Relaxed point defects in BaAlBO4 (Cm)

Each is one defect in a periodic cell, named by the atoms that it adds and removes. Nearby atoms may have rearranged, and its site needn't be the most stable one. Unless it was free, the lattice is the bulk crystal's, which may come from another functional.

Ti in place of one Al atom (Al7B8Ba8O32Ti, charge +1), loosely relaxed in r2SCAN:
56
Lattice="-5.7348 0 8.2793 -8.806 -5.2038 0.0031 8.806 -5.2038 -0.0031" pbc="T T T"
Ba -0.001 -5.206 0.005
O -4.506 -5.206 0.937
B -2.976 -5.208 0.909
O -0.147 -7.805 0.982
B 1.311 -7.731 0.955
B 5.725 -5.206 0.994
B 1.309 -2.677 0.956
O -0.149 -2.602 0.977
O 4.248 -5.202 1.055
O -2.523 -6.404 1.605
O -2.52 -4.011 1.601
O -6.958 -3.77 1.639
O -2.531 -9.212 1.655
O -6.963 -6.642 1.651
O 1.825 -6.594 1.71
O 1.816 -3.82 1.707
O -2.541 -1.207 1.651
Al -1.565 -7.807 1.994
Ti -5.946 -5.207 2.008
Al 2.823 -5.203 2.049
Al -1.566 -2.605 1.99
O -1.117 -7.781 3.667
O -5.435 -5.194 3.731
O 3.294 -5.199 3.72
O -1.122 -2.63 3.664
Ba -2.762 -5.21 4.127
Ba 1.503 -7.753 4.215
Ba 1.499 -2.658 4.215
Ba -2.874 -0.003 4.156
B -1.501 -7.807 5.088
O -7.37 -5.203 5.118
B 2.935 -5.204 5.145
B -1.499 -2.607 5.086
O -2.97 -7.785 5.182
B -5.909 -5.203 5.176
O 1.461 -5.208 5.236
O -2.967 -2.63 5.187
O -9.76 -6.611 5.749
O -5.339 -9.207 5.824
O -0.937 -6.614 5.763
O -5.398 -6.409 5.808
O -5.399 -4.001 5.819
O -9.765 -3.805 5.751
O -0.932 -3.802 5.756
O -5.331 -1.199 5.817
Al -8.805 -5.206 6.109
Al -4.397 -7.789 6.17
Al -0.003 -5.209 6.157
Al -4.397 -2.62 6.173
O -8.343 -5.211 7.784
O 0.371 -5.204 7.847
O -3.954 -7.718 7.855
O -3.95 -2.682 7.858
Ba -1.301 -7.756 8.217
Ba -1.294 -2.654 8.218
Ba 2.986 -5.205 8.256

Ti in place of one Al atom (Al7B8Ba8O32Ti, charge -1, atomic moments summing to 1.3 μB), loosely relaxed in r2SCAN:
56
Lattice="-5.7348 0 8.2793 -8.806 -5.2038 0.0031 8.806 -5.2038 -0.0031" pbc="T T T"
Ba -0.026 -5.266 0.032
Ba -4.501 -2.674 0.044
O -0.279 -2.693 0.837
B -3.04 -5.275 0.869
O -4.497 -5.249 0.865
O -0.155 -7.818 1.01
B 1.327 -7.801 0.955
O 4.24 -5.169 1.017
B 5.721 -5.233 1.005
B 1.187 -2.588 0.978
O -2.553 -4.062 1.547
O 1.855 -6.577 1.631
O -2.493 -6.444 1.605
O -6.935 -3.769 1.596
O 1.739 -3.808 1.63
O -2.503 -9.276 1.726
O -2.639 -1.264 1.686
O -7.374 -6.593 1.782
Al -1.622 -2.657 1.948
Al -1.559 -7.845 2.028
Al 2.797 -5.15 1.991
Ti -5.919 -5.426 2.2
O -1.176 -2.773 3.628
O -1.065 -7.758 3.695
O 3.238 -5.174 3.671
O -5.305 -4.643 3.845
Ba -2.774 -5.275 4.083
Ba -7.198 -2.582 4.096
Ba 1.526 -2.632 4.166
Ba -2.905 -0.054 4.184
B -1.449 -7.843 5.122
O -7.289 -5.217 5.083
B 2.928 -5.161 5.109
B -1.484 -2.685 5.075
O -2.917 -7.86 5.202
B -5.811 -5.014 5.178
O 1.475 -5.272 5.27
O -2.949 -2.672 5.26
O -9.684 -6.66 5.638
O -5.399 -9.108 5.739
O -5.184 -6.234 5.718
O -9.724 -3.866 5.739
O -0.92 -3.862 5.768
O -5.19 -1.084 5.762
O -0.92 -6.674 5.851
Al -4.394 -7.733 6.1
Al -8.74 -5.255 6.064
O -5.526 -3.866 6.063
Al 0.017 -5.258 6.202
Al -4.389 -2.554 6.235
O -8.315 -5.343 7.743
O -4.032 -7.741 7.798
O 0.432 -5.206 7.886
O -3.943 -2.424 7.916
Ba -5.712 -10.365 8.261
Ba -10.103 -7.819 8.274

Ti in place of one Al atom (Al7B8Ba8O32Ti, charge -3, atomic moments summing to 1.3 μB), loosely relaxed in r2SCAN:
56
Lattice="-5.7348 0 8.2793 -8.806 -5.2038 0.0031 8.806 -5.2038 -0.0031" pbc="T T T"
Ba -4.479 -7.802 0.11
Ba -0.026 -10.335 0.166
O -4.413 -5.225 0.847
B -2.979 -5.176 0.814
B 1.317 -2.764 0.831
O -0.163 -2.613 0.934
B 1.412 -7.725 0.962
B 5.727 -5.268 0.972
O -6.852 -6.709 1.081
O 4.26 -5.187 1.097
O -0.038 -7.863 1.227
O -2.335 -6.407 1.333
O -6.669 -3.688 1.356
O -2.438 -9.273 1.565
O -2.484 -4.04 1.638
O 1.9 -6.549 1.727
O -2.606 -1.273 1.684
O 1.741 -3.851 1.751
Al -1.591 -7.821 1.977
Al -1.548 -2.625 1.998
Al 2.85 -5.154 2.115
Ti -5.924 -5.449 2.154
O -1.36 -7.628 3.676
O -1.144 -2.675 3.688
O 3.298 -5.219 3.801
O -5.479 -4.594 3.826
Ba 1.404 -7.941 3.969
Ba -2.941 -5.352 3.967
Ba 1.546 -2.625 4.081
Ba -2.824 -0.026 4.12
B -1.505 -7.817 5.131
B -1.511 -2.669 5.116
O -7.246 -5.469 5.247
B 2.942 -5.182 5.232
B -5.861 -4.988 5.174
O -2.993 -2.732 5.2
O 1.498 -5.431 5.325
O -2.892 -8.087 5.477
O -9.509 -3.767 5.555
O -4.978 -6.06 5.725
O -5.563 -9.023 5.849
O -9.833 -6.592 5.773
O -1.055 -6.594 5.798
O -0.873 -3.797 5.807
O -5.764 -3.74 5.954
O -5.043 -0.976 5.976
Al -4.444 -7.69 6.112
Al -8.753 -5.24 6.061
Al -0.01 -5.258 6.171
Al -4.443 -2.616 6.171
O -8.299 -4.981 7.707
O -4.146 -7.47 7.811
O -3.996 -3.164 7.764
O 0.365 -5.35 7.853
Ba -5.735 -5.253 8.262
Ba -10.247 -2.689 8.267

Ti in place of one Al atom (Al7B8Ba8O32Ti, charge -2, atomic moments summing to 1.9 μB), loosely relaxed in r2SCAN:
56
Lattice="-5.7348 0 8.2793 -8.806 -5.2038 0.0031 8.806 -5.2038 -0.0031" pbc="T T T"
Ba 0.014 -5.296 0.041
Ba -8.763 -5.192 0.036
Ba -4.503 -2.703 0.035
Ba 4.414 -2.618 0.023
O -4.449 -5.306 0.688
B -3.013 -5.246 0.796
B 1.402 -7.814 0.947
O -0.307 -2.753 0.86
B 5.739 -5.253 1.003
O 4.263 -5.153 1.041
B 1.158 -2.588 1.026
O -0.076 -7.873 1.074
O -2.392 -6.43 1.478
O -6.792 -3.773 1.502
O 1.912 -6.584 1.643
O -2.628 -4.054 1.593
O -2.446 -9.29 1.684
O 1.737 -3.824 1.653
O -2.642 -1.272 1.719
O -7.452 -6.611 1.836
Al -1.536 -7.842 2.001
Al 2.819 -5.141 2.012
Al -1.639 -2.68 1.969
Ti -5.804 -5.496 2.168
O -1.096 -7.747 3.681
O 3.255 -5.186 3.693
O -1.219 -2.764 3.658
O -5.331 -4.561 3.9
Ba -2.887 -5.298 4.029
Ba -7.189 -2.613 4.049
Ba -7.295 -7.794 4.171
Ba -2.91 -0.048 4.181
B -1.485 -7.833 5.105
O -7.322 -5.189 5.061
B 2.917 -5.164 5.128
B -1.495 -2.688 5.111
O -2.953 -7.866 5.174
B -5.838 -4.977 5.18
O 1.464 -5.293 5.256
O -2.957 -2.666 5.323
O -9.688 -6.644 5.665
O -5.233 -6.231 5.717
O -9.769 -3.865 5.712
O -5.431 -9.102 5.761
O -0.964 -6.668 5.835
O -0.914 -3.85 5.793
O -5.191 -1.076 5.791
Al -4.418 -7.72 6.086
Al -8.746 -5.221 6.061
O -5.559 -3.862 6.121
Al 0.002 -5.268 6.192
Al -4.416 -2.559 6.277
O -8.217 -5.177 7.703
O -4.03 -7.671 7.774
O 0.428 -5.29 7.879
O -3.971 -2.413 7.955

Ti in place of one Al atom (Al7B8Ba8O32Ti, atomic moments summing to 0.8 μB), loosely relaxed in r2SCAN:
56
Lattice="-5.7348 0 8.2793 -8.806 -5.2038 0.0031 8.806 -5.2038 -0.0031" pbc="T T T"
Ba -0.007 -5.257 0.01
B 1.319 -7.8 0.944
O -4.504 -5.234 0.853
B -3.037 -5.113 0.883
O -0.269 -2.756 0.929
O -0.157 -7.844 0.96
O 4.231 -5.194 1.02
B 5.709 -5.157 0.995
B 1.198 -2.645 1.01
O -2.44 -6.323 1.48
O -6.968 -3.778 1.628
O -2.613 -9.14 1.687
O 1.811 -6.59 1.653
O -2.683 -3.939 1.711
O 1.812 -3.806 1.693
O -2.53 -1.136 1.674
O -7.32 -6.628 1.799
Al -1.584 -7.76 1.956
Al 2.806 -5.203 2.019
Al -1.624 -2.584 2.007
Ti -5.97 -5.318 2.066
O -1.142 -7.618 3.632
O 3.28 -5.287 3.689
O -1.144 -2.587 3.677
O -5.328 -5.658 3.793
Ba 1.51 -7.772 4.121
Ba -2.748 -5.144 4.13
Ba -2.873 -10.376 4.163
Ba 1.507 -2.648 4.227
B -1.494 -7.739 5.06
B 2.938 -5.283 5.118
O -7.261 -5.089 5.124
B -1.439 -2.551 5.12
O -2.965 -7.739 5.189
B -5.808 -5.35 5.171
O 1.476 -5.177 5.25
O -2.887 -2.49 5.314
O -9.732 -3.775 5.625
O -5.082 -4.188 5.734
O -5.195 -9.354 5.791
O -9.59 -6.585 5.754
O -0.929 -6.584 5.793
O -0.902 -3.773 5.76
O -5.43 -1.341 5.762
O -5.554 -6.558 5.966
Al -8.722 -5.116 6.092
Al -4.399 -7.852 6.169
Al 0.017 -5.182 6.177
Al -4.375 -2.655 6.192
O -3.944 -7.786 7.839
O -8.311 -4.925 7.773
O 0.397 -5.146 7.865
O -4.017 -2.54 7.904
Ba -1.325 -7.787 8.229
Ba -1.354 -2.599 8.23
Ba -5.78 -0.05 8.266
